Relaxed point defects in Cu2CdI4 (I-42m)

Each is one defect in a periodic cell, named by the atoms that it adds and removes. Nearby atoms may have rearranged, and its site needn't be the most stable one. Unless it was free, the lattice is the bulk crystal's, which may come from another functional.

One interstitial Cu atom (Cd8Cu17I32, charge +1), relaxed in r2SCAN+rVV10:
57
Lattice="-12.1076 0 0 0 -12.1076 0 -6.0538 -6.0538 12.2355" pbc="T T T"
Cd -12.037 -12.043 0.077
Cd -6.116 -6.121 0.081
I -7.709 -10.463 1.6
I -1.65 -10.44 1.564
I -10.461 -7.703 1.609
I -4.41 -7.724 1.58
I -1.574 -4.472 1.609
I -7.722 -4.399 1.571
I -10.442 -1.651 1.575
I -4.467 -1.577 1.607
Cu -9.088 -12.114 3.08
Cu -2.98 -12.055 3.087
Cu -12.116 -9.092 3.078
Cu -6.065 -9.088 3.082
Cu -3.071 -6.1 3.088
Cu -9.081 -6.048 3.079
Cu -6.099 -3.069 3.088
Cu -12.061 -2.98 3.098
I -13.507 -13.499 4.53
I -7.439 -13.497 4.533
I -10.721 -10.72 4.531
I -4.66 -10.716 4.533
I -13.498 -7.441 4.532
I -7.437 -7.433 4.532
I -10.715 -4.655 4.538
I -4.653 -4.652 4.528
Cd -9.073 -15.131 6.127
Cd -15.129 -9.08 6.122
Cd -9.076 -9.077 6.098
Cd -15.129 -15.133 6.158
I -10.727 -13.486 7.686
I -4.689 -13.491 7.694
I -13.496 -10.724 7.699
I -7.444 -10.717 7.692
I -10.723 -7.447 7.69
I -4.682 -7.442 7.683
I -13.488 -4.676 7.709
I -7.444 -4.683 7.69
Cu -9.04 -12.153 9.14
Cu -6.009 -9.131 9.145
Cu -12.163 -9.034 9.147
Cu -9.133 -6.021 9.147
Cu -12.101 -15.134 9.167
Cu -6.072 -15.141 9.161
Cu -15.151 -12.116 9.165
Cu -15.148 -6.064 9.162
I -16.53 -16.521 10.626
I -13.744 -13.743 10.627
I -10.534 -10.53 10.609
I -7.632 -7.63 10.613
I -10.464 -16.505 10.656
I -7.695 -13.758 10.653
I -16.505 -10.465 10.658
I -13.769 -7.688 10.656
Cd -12.174 -18.091 12.172
Cd -18.086 -12.181 12.171
Cu -9.08 -9.085 12.228

One interstitial Cd atom (Cd9Cu16I32, charge +2), relaxed in r2SCAN+rVV10:
57
Lattice="-12.1076 0 0 0 -12.1076 0 -6.0538 -6.0538 12.2355" pbc="T T T"
Cd -11.938 -11.945 0.156
Cd -6.209 -6.216 0.16
I -7.728 -10.441 1.629
I -1.666 -10.429 1.574
I -10.439 -7.722 1.638
I -4.392 -7.735 1.589
I -7.733 -4.39 1.579
I -10.426 -1.664 1.584
I -1.451 -4.596 1.719
I -4.589 -1.46 1.712
Cu -9.093 -12.111 3.104
Cu -12.115 -9.1 3.097
Cu -6.06 -9.08 3.102
Cu -9.072 -6.049 3.105
Cu -2.947 -12 3.161
Cu -3.109 -6.156 3.168
Cu -6.155 -3.112 3.165
Cu -11.997 -2.945 3.171
I -13.513 -13.509 4.541
I -10.741 -10.739 4.549
I -7.425 -7.425 4.546
I -4.648 -4.648 4.547
I -7.449 -13.482 4.562
I -4.68 -10.709 4.566
I -13.481 -7.454 4.561
I -10.708 -4.678 4.572
Cd -9.076 -15.129 6.128
Cd -15.13 -9.081 6.125
Cd -9.081 -9.082 6.074
Cd -15.13 -15.132 6.185
I -10.754 -13.502 7.657
I -4.701 -13.466 7.672
I -13.51 -10.749 7.669
I -7.456 -10.718 7.685
I -10.72 -7.45 7.681
I -4.666 -7.414 7.651
I -13.467 -4.696 7.677
I -7.421 -4.665 7.662
Cu -12.115 -15.149 9.14
Cu -6.057 -15.122 9.132
Cu -9.023 -12.217 9.073
Cu -15.163 -12.121 9.147
Cu -5.95 -9.155 9.06
Cu -12.225 -9.006 9.074
Cu -15.131 -6.051 9.131
Cu -9.162 -5.951 9.073
I -10.653 -10.643 10.514
I -7.515 -7.507 10.509
I -16.5 -16.491 10.596
I -10.457 -16.488 10.644
I -13.768 -13.766 10.602
I -7.709 -13.774 10.641
I -16.497 -10.449 10.642
I -13.786 -7.699 10.643
Cd -12.266 -18.001 12.095
Cd -17.992 -12.276 12.09
Cd -9.069 -9.083 12.233

One Cu vacancy (Cd8Cu15I32, charge -1), relaxed in r2SCAN+rVV10:
55
Lattice="-12.1076 0 0 0 -12.1076 0 -6.0538 -6.0538 12.2355" pbc="T T T"
Cd -6.039 -12.095 0.016
Cd -6.052 -6.069 0.014
Cd -0.059 -12.073 0.081
Cd -12.031 -6.087 0.08
I -7.697 -10.487 1.594
I -1.633 -10.429 1.603
I -10.456 -7.704 1.624
I -4.423 -7.683 1.61
I -7.677 -4.387 1.564
I -1.654 -4.423 1.559
I -4.416 -1.653 1.573
I -10.475 -1.647 1.575
Cu -3.012 -12.071 2.992
Cu -9.063 -6.056 3.011
Cu -12.13 -3.05 3.049
Cu -9.128 -12.107 3.109
Cu -6.069 -9.1 3.088
Cu -2.992 -6.062 3.119
Cu -6.054 -3.025 3.069
I -13.52 -13.502 4.507
I -7.442 -13.499 4.531
I -10.757 -10.682 4.471
I -4.644 -10.721 4.534
I -13.458 -7.468 4.48
I -7.441 -7.432 4.538
I -10.694 -4.652 4.516
I -4.663 -4.649 4.538
Cd -9.114 -9.146 6.033
Cd -15.085 -9.015 6.047
Cd -9.085 -15.123 6.119
Cd -15.11 -3.036 6.12
I -10.713 -13.479 7.703
I -4.657 -13.517 7.712
I -13.521 -10.705 7.684
I -7.434 -10.703 7.681
I -10.69 -7.45 7.666
I -4.665 -7.448 7.678
I -13.493 -4.675 7.716
I -7.454 -4.648 7.723
Cu -12.099 -9.07 9.128
Cu -12.102 -15.126 9.175
Cu -6.053 -15.134 9.228
Cu -15.142 -12.089 9.182
Cu -9.051 -12.089 9.173
Cu -6.051 -9.07 9.165
Cu -15.163 -6.076 9.181
Cu -9.094 -6.082 9.19
I -10.471 -16.523 10.64
I -13.742 -13.737 10.635
I -16.543 -10.465 10.643
I -10.493 -10.478 10.627
I -13.715 -7.681 10.632
I -7.673 -7.688 10.649
I -16.535 -16.558 10.668
I -7.673 -13.704 10.666
